Relaxed structures from a DFT study of these cases:
- tricarbonyl(trimethylenemethane)ruthenium adsorbed on a full inhibitor layer of butylphosphonic acid (bound by BuPO3H2 + OH* → PC4H10O3* + H2O; 4.5 per nm²) on hydroxylated monoclinic ZrO2(-111), with 4.5 bridging OH per nm²
- the reaction [C4H11O3P]* + Ru(tmm)(CO)3 → [C4H11O3P]Ru(tmm)(CO)2* + CO (Ru(tmm)(CO)3 = tricarbonyl(trimethylenemethane)ruthenium) at a full inhibitor layer of butylphosphonic acid (bound by BuPO3H2 + OH* → PC4H10O3* + H2O; 4.5 per nm²) on hydroxylated monoclinic ZrO2(-111), with 4.5 bridging OH per nm²
- the reaction O-H* + Ru(tmm)(CO)3 → O-Ru(CO)3(tmm·H)* (Ru(tmm)(CO)3 = tricarbonyl(trimethylenemethane)ruthenium) at a full inhibitor layer of butylphosphonic acid (bound by BuPO3H2 + OH* → PC4H10O3* + H2O; 4.5 per nm²) on hydroxylated monoclinic ZrO2(-111), with 4.5 bridging OH per nm²
- the reaction Ru(tmm)(CO)3 → Ru(tmm)(CO)2* + CO (Ru(tmm)(CO)3 = tricarbonyl(trimethylenemethane)ruthenium) at a full inhibitor layer of butylphosphonic acid (bound by BuPO3H2 + OH* → PC4H10O3* + H2O; 4.5 per nm²) on hydroxylated monoclinic ZrO2(-111), with 4.5 bridging OH per nm²
- tricarbonyl(trimethylenemethane)ruthenium adsorbed on a full inhibitor layer of butylphosphonic acid (bound by BuPO3H2 + OH* → PC4H10O3* + H2O; 4.5 per nm²), less one molecule per cell, on hydroxylated monoclinic ZrO2(-111), with 4.5 bridging OH per nm²
- the reaction [C4H11O3P]* + Ru(tmm)(CO)3 → [C4H11O3P]Ru(tmm)(CO)2* + CO (Ru(tmm)(CO)3 = tricarbonyl(trimethylenemethane)ruthenium) at a full inhibitor layer of butylphosphonic acid (bound by BuPO3H2 + OH* → PC4H10O3* + H2O; 4.5 per nm²), less one molecule per cell, on hydroxylated monoclinic ZrO2(-111), with 4.5 bridging OH per nm²
- the reaction O-H* + Ru(tmm)(CO)3 → O-Ru(CO)3(tmm·H)* (Ru(tmm)(CO)3 = tricarbonyl(trimethylenemethane)ruthenium) at a full inhibitor layer of butylphosphonic acid (bound by BuPO3H2 + OH* → PC4H10O3* + H2O; 4.5 per nm²), less one molecule per cell, on hydroxylated monoclinic ZrO2(-111), with 4.5 bridging OH per nm²
- the reaction Ru(tmm)(CO)3 → Ru(tmm)(CO)2* + CO (Ru(tmm)(CO)3 = tricarbonyl(trimethylenemethane)ruthenium) at a full inhibitor layer of butylphosphonic acid (bound by BuPO3H2 + OH* → PC4H10O3* + H2O; 4.5 per nm²), less one molecule per cell, on hydroxylated monoclinic ZrO2(-111), with 4.5 bridging OH per nm²

They can include metastable forms and reference structures, such as a clean host or a free molecule. Learned potentials proposed many of the starting structures, and made any amorphous part.

A slab (C31H72O93P6RuZr36), relaxed in r2SCAN+rVV10 with the first 45 atoms held:
239
Lattice="11.9703 0 0 -4.9808 11.1149 0 0 0 35" pbc="T T F"
H 0.136 2.003 6.001
H 6.455 5.707 6.001
H 0.808 9.414 6
H 7.439 2.711 6.131
H 1.79 6.416 6.131
H -3.862 10.115 6.135
O -0.314 2.757 6.399
O 6.005 6.461 6.4
O 0.357 10.167 6.4
O 7.946 3.331 6.665
O 2.297 7.037 6.664
O -3.355 10.739 6.665
O 10.665 0.424 7.316
O 5.014 4.129 7.315
O -0.636 7.834 7.316
O 4.149 0.677 7.63
O 8.146 0.699 7.563
Zr 9.684 2.355 7.648
O -1.501 4.382 7.631
O 2.496 4.404 7.561
Zr 4.033 6.059 7.648
O -3.155 8.109 7.562
O 4.819 8.087 7.63
Zr -1.617 9.764 7.648
Zr 3.741 2.632 8.046
Zr -1.91 6.337 8.046
Zr 4.411 10.042 8.046
Zr 6.226 0.108 8.101
Zr 0.575 3.813 8.1
Zr 6.894 7.518 8.101
O 1.751 2.014 8.175
O 8.07 5.719 8.178
O 2.42 9.424 8.178
Zr 0.501 0.4 8.405
Zr 6.821 4.106 8.405
Zr 1.17 7.811 8.405
O 5.89 2.14 8.743
O 0.24 5.845 8.743
O 6.559 9.55 8.743
O -0.659 2.231 9.026
O 5.661 5.936 9.027
O 0.01 9.641 9.027
O 8.57 3.07 9.241
O 2.919 6.775 9.241
O -2.731 10.48 9.241
O 3.806 3.038 9.981
O -1.845 6.717 9.99
O 4.465 10.436 9.977
O 6.671 0.193 10.314
O 1.028 3.911 10.323
O 7.351 7.594 10.315
O 0.239 0.31 10.539
O 6.567 4.022 10.543
O 0.908 7.724 10.536
Zr 5.554 2.048 10.881
Zr -0.111 5.752 10.892
Zr 6.21 9.448 10.861
O 4.914 7.866 11.015
O 4.248 0.471 11.052
Zr -0.257 2.337 11.149
O -1.403 4.159 11.062
Zr 6.064 6.041 11.134
Zr 0.389 9.751 11.145
Zr 2.972 7.261 11.242
Zr -2.682 10.959 11.238
Zr 8.619 3.52 11.266
O 9.767 1.718 11.436
O 4.104 5.466 11.432
O -1.552 9.151 11.417
Zr 8.428 0.162 11.584
Zr 2.802 3.877 11.581
Zr -2.837 7.555 11.596
O 1.824 1.874 11.816
O 8.134 5.563 11.861
O 2.422 9.284 11.853
O 7.306 1.983 12.102
O 1.679 5.715 12.105
O -3.98 9.387 12.067
O 4.537 2.964 12.447
O 5.12 10.225 12.435
O -1.111 6.616 12.486
O -0.132 2.834 13.18
O 6.157 6.506 13.169
O 0.421 10.169 13.226
O 8.921 3.64 13.438
O -2.323 11.092 13.441
O 3.337 7.472 13.479
O 8.101 0.018 13.692
O 2.468 3.749 13.716
O -3.193 7.501 13.701
O 0.165 0.182 13.826
Zr 1.535 1.748 13.94
Zr 7.89 5.437 13.973
Zr 2.127 9.186 13.963
O 0.883 7.589 14.152
Zr -3.653 9.506 14.24
O 6.543 3.894 14.285
Zr 2.031 5.778 14.313
Zr 5.24 10.826 14.396
O 5.674 1.465 14.466
Zr 7.651 2.044 14.466
Zr 4.567 3.346 14.46
Zr -1.322 3.634 14.644
Zr -1.108 7.085 14.553
O 6.41 8.924 14.647
O 0.168 5.09 14.665
Zr 5.053 7.278 14.665
O 9.768 1.67 14.759
O 4.096 5.406 14.84
Zr -0.679 11.002 14.771
O -2.329 5.472 15.008
O -1.626 9.1 14.981
O 3.26 1.749 15.151
O 3.91 9.171 15.295
O 6.956 6.346 15.695
O 0.542 1.887 15.841
O 1.218 9.819 15.811
O -3.557 10.648 16.134
O 7.5 0.795 16.269
O 8.193 3.298 16.325
H 3.938 9.179 16.261
H 2.841 2.213 16.436
O 1.979 6.359 16.404
O 5.949 11.097 16.49
P 0.383 0.56 16.637
O -0.509 6.942 16.643
O -1.353 3.562 16.783
O 4.954 3.568 16.763
P 1.449 10.995 16.81
O 4.982 0.407 16.936
O 5.124 7.343 16.904
P 6.469 6.663 17.114
H 9.853 1.045 17.308
P 0.729 6.346 17.294
O 2.684 2.688 17.357
P 9.268 3.132 17.385
H -0.201 4.339 17.399
H 5.945 4.6 17.4
H 7.853 8.551 17.414
O 0.5 4.897 17.847
P 4.023 3.211 17.916
O 6.376 5.345 17.941
O 9.444 1.678 17.956
C 7.627 7.665 18.015
H 8.559 7.095 18.095
H 3.139 8.781 18.053
H 4.098 10.262 18.076
H 4.854 1.339 18.197
H 2.732 0.359 18.369
C 0.634 0.886 18.395
H 3.753 5.48 18.446
H 0.698 1.97 18.501
C 1.998 10.571 18.464
H 8.53 5.014 18.605
H 0.992 8.293 18.567
C 3.273 9.738 18.569
O 4.698 2.121 18.824
C 1.048 7.235 18.818
H 7.143 0.443 18.913
H 11.694 0.565 18.91
C 8.994 4.07 18.884
C 1.86 0.213 19.009
C 3.6 4.555 19.013
H 1.171 10.112 19.011
H -3.279 10.247 19.046
H 2.072 7.026 19.14
H 2.518 4.457 19.16
H 9.993 4.289 19.272
H 6.619 9.046 19.325
C 7.067 8.05 19.397
H 7.181 3.076 19.525
H -0.966 7.079 19.578
H 6.253 7.374 19.685
C 8.165 3.336 19.934
C 0.056 6.898 19.932
H 4.504 8.761 20.016
C 3.662 9.455 20.019
H 8.66 2.391 20.171
H 5.408 4.653 20.189
H 0.117 5.828 20.153
H -2.971 8.576 20.187
H 9.809 0.149 20.322
H 2.355 1.824 20.327
H 4.23 0.117 20.409
C 2.161 0.747 20.404
C 4.33 4.583 20.352
C 8.109 8.026 20.506
H 2.836 8.937 20.516
O -0.387 3.157 20.707
H 4.052 6.687 20.668
H 8.435 6.993 20.663
C 4.038 10.695 20.822
H 4.157 3.641 20.883
H 8.166 0.251 20.951
H 1.274 0.644 21.042
H 7.402 5.038 21.008
H 0.223 8.766 21
C 3.351 0.055 21.055
C 7.984 4.134 21.218
C 3.863 5.752 21.206
C 0.303 7.693 21.21
H -1.84 10.114 21.241
H 2.772 5.694 21.319
H 1.334 7.526 21.543
H 8.963 4.481 21.574
H 7.282 9.664 21.654
C -0.295 3.066 21.844
C 7.561 8.616 21.797
H 4.392 10.419 21.817
H 6.341 2.921 21.94
H 3.615 0.51 22.012
H -1.694 7.507 22.031
H 6.663 8.083 22.122
C 7.299 3.308 22.299
C -0.662 7.309 22.323
H 5.617 5.892 22.469
H 7.918 2.448 22.574
C 4.533 5.799 22.571
H -0.586 6.243 22.553
H -3.684 8.572 22.612
H 2.616 2.789 22.71
H 4.339 4.885 23.139
H 1.722 5.057 23.098
H 7.114 3.888 23.203
H 4.179 6.644 23.166
H -0.462 7.866 23.242
C 2.156 2.479 23.641
Ru -0.043 2.905 23.732
C 11.321 1.097 23.875
O 10.994 0.005 23.985
H 2.427 1.495 24.001
C 1.277 4.694 24.016
C -1.65 3.776 24.295
C 1.766 3.478 24.587
O 9.405 4.35 24.671
H 0.857 5.447 24.67
C 1.02 2.995 25.707
H 1.265 2.023 26.116
H 0.599 3.712 26.4

A slab (C31H72O93P6RuZr36), relaxed in r2SCAN+rVV10 with the first 45 atoms held:
239
Lattice="11.9703 0 0 -4.9808 11.1149 0 0 0 35" pbc="T T F"
H 0.136 2.003 6.001
H 6.455 5.707 6.001
H 0.808 9.414 6
H 7.439 2.711 6.131
H 1.79 6.416 6.131
H -3.862 10.115 6.135
O -0.314 2.757 6.399
O 6.005 6.461 6.4
O 0.357 10.167 6.4
O 7.946 3.331 6.665
O 2.297 7.037 6.664
O -3.355 10.739 6.665
O 10.665 0.424 7.316
O 5.014 4.129 7.315
O -0.636 7.834 7.316
O 4.149 0.677 7.63
O 8.146 0.699 7.563
Zr 9.684 2.355 7.648
O -1.501 4.382 7.631
O 2.496 4.404 7.561
Zr 4.033 6.059 7.648
O -3.155 8.109 7.562
O 4.819 8.087 7.63
Zr -1.617 9.764 7.648
Zr 3.741 2.632 8.046
Zr -1.91 6.337 8.046
Zr 4.411 10.042 8.046
Zr 6.226 0.108 8.101
Zr 0.575 3.813 8.1
Zr 6.894 7.518 8.101
O 1.751 2.014 8.175
O 8.07 5.719 8.178
O 2.42 9.424 8.178
Zr 0.501 0.4 8.405
Zr 6.821 4.106 8.405
Zr 1.17 7.811 8.405
O 5.89 2.14 8.743
O 0.24 5.845 8.743
O 6.559 9.55 8.743
O -0.659 2.231 9.026
O 5.661 5.936 9.027
O 0.01 9.641 9.027
O 8.57 3.07 9.241
O 2.919 6.775 9.241
O -2.731 10.48 9.241
O 3.805 3.038 9.982
O -1.844 6.715 9.989
O 4.464 10.436 9.977
O 6.671 0.192 10.314
O 1.029 3.912 10.324
O 7.351 7.593 10.314
O 0.239 0.311 10.538
O 6.567 4.022 10.543
O 0.909 7.724 10.537
Zr 5.554 2.048 10.881
Zr -0.108 5.752 10.891
Zr 6.209 9.449 10.86
O 4.914 7.866 11.017
O 4.248 0.471 11.052
O -1.403 4.158 11.065
Zr 6.064 6.04 11.134
Zr 0.389 9.751 11.146
Zr -0.257 2.337 11.151
Zr 2.972 7.261 11.244
Zr -2.682 10.96 11.237
Zr 8.619 3.519 11.266
O 9.767 1.718 11.436
O 4.103 5.466 11.431
O -1.552 9.151 11.418
Zr 8.426 0.163 11.585
Zr 2.802 3.878 11.584
Zr -2.836 7.554 11.591
O 1.824 1.875 11.816
O 8.134 5.562 11.86
O 2.421 9.284 11.855
O 7.306 1.983 12.102
O 1.679 5.715 12.108
O -3.98 9.388 12.061
O 4.538 2.966 12.448
O 5.119 10.227 12.434
O -1.11 6.617 12.483
O -0.131 2.832 13.183
O 6.154 6.499 13.171
O 0.422 10.171 13.228
O 8.917 3.637 13.438
O -2.323 11.093 13.439
O 3.337 7.476 13.482
O 8.102 0.019 13.694
O 2.465 3.748 13.717
O -3.193 7.499 13.694
O 0.163 0.184 13.823
Zr 1.538 1.746 13.942
Zr 7.888 5.437 13.972
Zr 2.127 9.188 13.967
O 0.884 7.589 14.157
Zr -3.653 9.502 14.229
O 6.545 3.895 14.3
Zr 2.028 5.778 14.321
Zr 5.241 10.825 14.396
O 5.677 1.466 14.468
Zr 7.652 2.043 14.472
Zr 4.565 3.346 14.462
Zr -1.111 7.086 14.546
Zr -1.325 3.636 14.64
O 6.406 8.923 14.639
O 0.165 5.09 14.664
Zr 5.052 7.277 14.667
O 9.772 1.668 14.762
O 4.089 5.407 14.837
Zr -0.68 11.005 14.773
O -2.331 5.471 15.004
O -1.623 9.1 14.969
O 3.261 1.751 15.154
O 3.91 9.17 15.303
O 6.978 6.367 15.697
O 1.216 9.82 15.817
O 0.56 1.868 15.857
O -3.558 10.62 16.111
O 7.51 0.789 16.273
O 8.203 3.289 16.338
H 3.939 9.184 16.269
H 2.802 2.276 16.448
O 1.957 6.343 16.421
O 5.954 11.087 16.498
P 0.395 0.534 16.633
O -0.527 6.953 16.632
O -1.337 3.551 16.776
O 4.954 3.592 16.754
P 1.452 10.995 16.814
O 4.989 0.419 16.935
O 5.115 7.311 16.899
P 6.474 6.66 17.116
H 9.876 1.031 17.317
O 2.653 2.786 17.339
P 0.702 6.363 17.304
P 9.287 3.119 17.387
H -0.211 4.351 17.415
H 5.982 4.592 17.395
H 7.822 8.569 17.444
P 4.011 3.265 17.905
O 0.45 4.93 17.896
O 6.417 5.335 17.933
O 9.469 1.668 17.964
C 7.577 7.693 18.051
H 3.182 8.809 18.113
H 4.838 1.377 18.164
H 8.51 7.139 18.202
H 4.102 10.311 18.183
H 2.833 0.473 18.25
C 0.707 0.795 18.393
H 3.753 5.533 18.459
H 1.207 8.299 18.526
C 1.981 10.579 18.477
H 0.733 1.875 18.559
H 8.683 5.045 18.617
C 3.266 9.769 18.636
H -3.037 10.173 18.699
O 4.66 2.15 18.798
C 1.012 7.271 18.813
C 2.002 0.137 18.867
H -0.155 0.396 18.938
H 7.099 0.457 18.923
C 9.04 4.053 18.891
C 3.606 4.602 19.017
H 1.144 10.118 19.008
H 2.526 4.499 19.17
H 6.405 9.048 19.241
H 10.045 4.169 19.315
H 1.928 6.875 19.26
H -0.989 7.793 19.43
C 6.917 8.092 19.384
H 7.139 3.185 19.473
H 6.136 7.371 19.654
C -0.148 7.201 19.81
C 8.123 3.385 19.911
H -0.51 6.17 19.872
C 3.583 9.491 20.106
H 8.551 2.415 20.177
H 5.412 4.754 20.183
H 4.45 8.83 20.154
C 2.305 0.409 20.332
H -3.26 8.859 20.288
H 4.467 0.339 20.389
C 4.343 4.611 20.353
H -1.285 9.869 20.397
H 9.634 0.23 20.48
H 2.341 1.492 20.503
C 7.888 8.19 20.55
H 2.752 8.935 20.552
H 8.34 7.208 20.723
H 4.231 3.638 20.841
H 3.9 6.674 20.762
C -1.363 10.89 20.777
H 1.481 0.023 20.944
H 0.437 2.985 20.882
H 7.39 5.123 20.95
C 3.858 10.742 20.93
H 7.954 0.263 21.011
C 7.967 4.219 21.177
C 0.248 7.673 21.206
H 0.577 8.717 21.168
C 3.817 5.707 21.271
H -0.283 4.585 21.427
H 2.745 5.543 21.44
H 8.956 4.564 21.499
H 1.118 7.097 21.54
H 6.74 9.662 21.648
C -0.063 3.55 21.66
C 7.2 8.684 21.814
H 4.164 10.48 21.945
H -1.27 10.852 21.863
H 6.316 3.077 22.003
H -1.721 8.174 21.967
H 6.404 8.002 22.122
H 0.048 0.948 22.206
C -0.876 7.535 22.223
C 7.307 3.431 22.299
H -1.246 6.507 22.256
H 5.621 5.896 22.451
H 7.909 2.554 22.551
C -0.905 2.856 22.585
C 4.548 5.764 22.604
H 7.899 8.78 22.648
C -0.452 1.551 22.952
O 3.573 2.197 22.991
C 2.53 2.594 23.248
H 7.19 4.028 23.205
H 4.416 4.838 23.168
H 4.19 6.589 23.222
H -0.543 7.802 23.227
H -1.667 4.677 23.497
H 10.987 1.013 23.728
Ru 0.798 3.255 23.717
C -1.407 3.64 23.671
C 1.321 5.067 24.026
O 1.592 6.164 24.208
H 10.016 3.142 24.461
C 0.879 2.683 25.539
O 0.885 2.327 26.625

A slab (C31H72O93P6RuZr36), relaxed in r2SCAN+rVV10 with the first 45 atoms held:
239
Lattice="11.9703 0 0 -4.9808 11.1149 0 0 0 35" pbc="T T F"
H 0.136 2.003 6.001
H 6.455 5.707 6.001
H 0.808 9.414 6
H 7.439 2.711 6.131
H 1.79 6.416 6.131
H -3.862 10.115 6.135
O -0.314 2.757 6.399
O 6.005 6.461 6.4
O 0.357 10.167 6.4
O 7.946 3.331 6.665
O 2.297 7.037 6.664
O -3.355 10.739 6.665
O 10.665 0.424 7.316
O 5.014 4.129 7.315
O -0.636 7.834 7.316
O 4.149 0.677 7.63
O 8.146 0.699 7.563
Zr 9.684 2.355 7.648
O -1.501 4.382 7.631
O 2.496 4.404 7.561
Zr 4.033 6.059 7.648
O -3.155 8.109 7.562
O 4.819 8.087 7.63
Zr -1.617 9.764 7.647
Zr 3.741 2.632 8.046
Zr -1.91 6.337 8.046
Zr 4.411 10.042 8.046
Zr 6.226 0.108 8.101
Zr 0.575 3.813 8.1
Zr 6.894 7.518 8.101
O 1.751 2.014 8.175
O 8.07 5.719 8.178
O 2.42 9.424 8.178
Zr 0.501 0.4 8.405
Zr 6.821 4.106 8.405
Zr 1.17 7.811 8.405
O 5.89 2.14 8.743
O 0.24 5.845 8.743
O 6.559 9.55 8.743
O -0.659 2.231 9.026
O 5.661 5.936 9.027
O 0.01 9.641 9.027
O 8.57 3.07 9.241
O 2.919 6.775 9.241
O -2.731 10.48 9.241
O 3.804 3.036 9.982
O -1.843 6.715 9.989
O 4.464 10.436 9.977
O 6.67 0.192 10.314
O 1.029 3.91 10.325
O 7.351 7.595 10.314
O 0.24 0.312 10.539
O 6.567 4.02 10.542
O 0.909 7.723 10.537
Zr 5.553 2.049 10.882
Zr -0.108 5.751 10.893
Zr 6.209 9.449 10.859
O 4.913 7.867 11.017
O 4.247 0.472 11.054
O -1.402 4.157 11.066
Zr 6.063 6.04 11.13
Zr 0.389 9.752 11.147
Zr -0.256 2.338 11.155
Zr 2.971 7.259 11.244
Zr -2.683 10.962 11.238
Zr 8.62 3.517 11.264
O 9.767 1.716 11.435
O 4.102 5.465 11.427
O -1.553 9.153 11.416
Zr 8.426 0.162 11.584
Zr 2.802 3.877 11.586
Zr -2.835 7.557 11.591
O 1.823 1.875 11.823
O 8.136 5.561 11.853
O 2.421 9.283 11.854
O 7.305 1.982 12.103
O 1.678 5.713 12.111
O -3.98 9.391 12.064
O 5.122 10.229 12.432
O 4.539 2.966 12.451
O -1.109 6.617 12.484
O -0.135 2.829 13.191
O 6.15 6.495 13.163
O 0.418 10.166 13.227
O 8.92 3.631 13.437
O -2.323 11.096 13.446
O 3.335 7.469 13.48
O 8.101 0.017 13.693
O 2.467 3.75 13.72
O -3.191 7.5 13.69
O 0.167 0.185 13.834
Zr 1.541 1.75 13.952
Zr 7.892 5.433 13.959
Zr 2.124 9.184 13.962
O 0.882 7.584 14.163
Zr -3.654 9.503 14.235
O 6.547 3.896 14.305
Zr 2.026 5.776 14.327
Zr 5.241 10.822 14.393
O 5.671 1.462 14.464
Zr 7.65 2.041 14.47
Zr 4.562 3.34 14.469
Zr -1.112 7.084 14.55
O 6.404 8.926 14.633
Zr -1.328 3.631 14.651
O 0.165 5.082 14.671
Zr 5.054 7.273 14.662
O 9.769 1.665 14.766
Zr -0.685 11.01 14.775
O 4.091 5.404 14.852
O -2.332 5.466 15.003
O -1.626 9.097 14.973
O 3.256 1.76 15.173
O 3.91 9.163 15.294
O 7.002 6.411 15.655
O 1.214 9.814 15.809
O 0.563 1.872 15.871
O -3.555 10.623 16.133
O 7.493 0.79 16.269
O 8.203 3.274 16.338
H 3.93 9.185 16.26
O 1.95 6.342 16.428
H 2.756 2.336 16.527
O 5.953 11.08 16.489
P 0.39 0.536 16.642
O -0.537 6.932 16.641
O -1.347 3.539 16.797
O 4.993 3.545 16.751
P 1.446 10.985 16.809
O 4.978 0.393 16.939
O 5.141 7.295 16.901
P 6.516 6.67 17.084
H 9.871 1.001 17.309
H 6.072 4.58 17.332
P 0.693 6.34 17.31
O 2.664 2.85 17.406
P 9.279 3.09 17.395
H -0.213 4.326 17.426
H 7.79 8.617 17.459
P 4.071 3.247 17.925
O 0.459 4.904 17.892
O 6.517 5.32 17.858
H 3.061 8.722 17.934
O 9.457 1.633 17.957
C 7.613 7.699 18.027
H 8.576 7.181 18.099
H 4.094 10.152 18.05
H 4.814 1.313 18.154
H 2.772 0.484 18.445
C 0.644 0.816 18.409
H 3.548 5.463 18.447
H 1.021 8.297 18.548
C 3.24 9.638 18.507
C 2.008 10.539 18.451
H 0.691 1.898 18.56
H 8.7 5.005 18.65
O 4.663 2.089 18.8
C 1.004 7.246 18.822
H -3.14 10.176 18.799
H 7.211 0.395 18.908
H 11.713 0.454 18.915
C 8.977 3.985 18.912
C 1.887 0.14 18.98
C 3.899 4.614 19.044
H 1.172 10.111 19.01
H 7.045 3.04 19.176
H 2.005 6.981 19.173
H 9.94 4.025 19.436
H 4.92 4.851 19.351
C 7.004 7.985 19.414
H 6.521 8.968 19.393
H -1.021 7.312 19.565
H 6.204 7.267 19.634
C 7.912 3.319 19.785
C -0.031 7.006 19.923
H 4.36 8.463 19.902
C 3.603 9.25 19.937
H 1.985 4.372 20.024
H -0.096 5.933 20.13
H 8.322 2.384 20.18
C 3.047 4.375 20.29
H 4.969 10.898 20.317
H -3.175 8.663 20.386
H 2.725 8.812 20.419
C 2.057 0.403 20.471
H 6.955 5.086 20.541
H 8.499 6.945 20.546
H 4.214 0.367 20.569
C 8.008 7.925 20.554
H 2.015 1.483 20.655
H 3.276 3.393 20.718
H -1.518 9.898 20.752
C 4.108 10.409 20.782
H 8.322 0.06 20.924
C 7.445 4.191 20.942
H 3.14 6.436 20.9
H 0.363 8.826 21.016
C -1.616 10.955 21.009
H -3.774 11.081 21.014
C 0.306 7.75 21.213
H 5.619 3.084 21.316
C 3.342 5.45 21.332
H -0.113 2.678 21.397
H 8.316 4.545 21.505
H 1.303 7.452 21.548
H 4.415 5.437 21.554
H 4.408 10.063 21.772
C 6.497 3.438 21.865
H -0.973 4.224 21.902
C 7.342 8.161 21.902
H 6.838 9.131 21.922
H -1.696 7.816 22.043
C -0.772 3.177 22.098
H 6.586 7.395 22.101
H -1.546 11.044 22.094
H 6.99 2.561 22.291
C -0.696 7.487 22.328
H 1.478 5.212 22.409
H 11.275 0.544 22.471
C 2.55 5.268 22.615
H -0.751 6.419 22.558
H 6.152 4.06 22.695
H 8.061 8.143 22.723
C 10.212 2.406 22.79
C 10.626 1.084 23.148
H 2.836 4.34 23.115
H -0.42 8.005 23.248
H 2.712 6.089 23.315
H 9.259 4.154 23.658
H 9.971 0.48 23.764
O 2.529 1.69 23.841
C 9.495 3.108 23.81
C 1.469 2.087 24.014
Ru -0.317 2.722 24.258
H 8.811 2.555 24.442
C 0.136 4.488 24.851
O 0.382 5.547 25.203
C -0.57 1.99 26.004
O 11.213 1.526 27.032
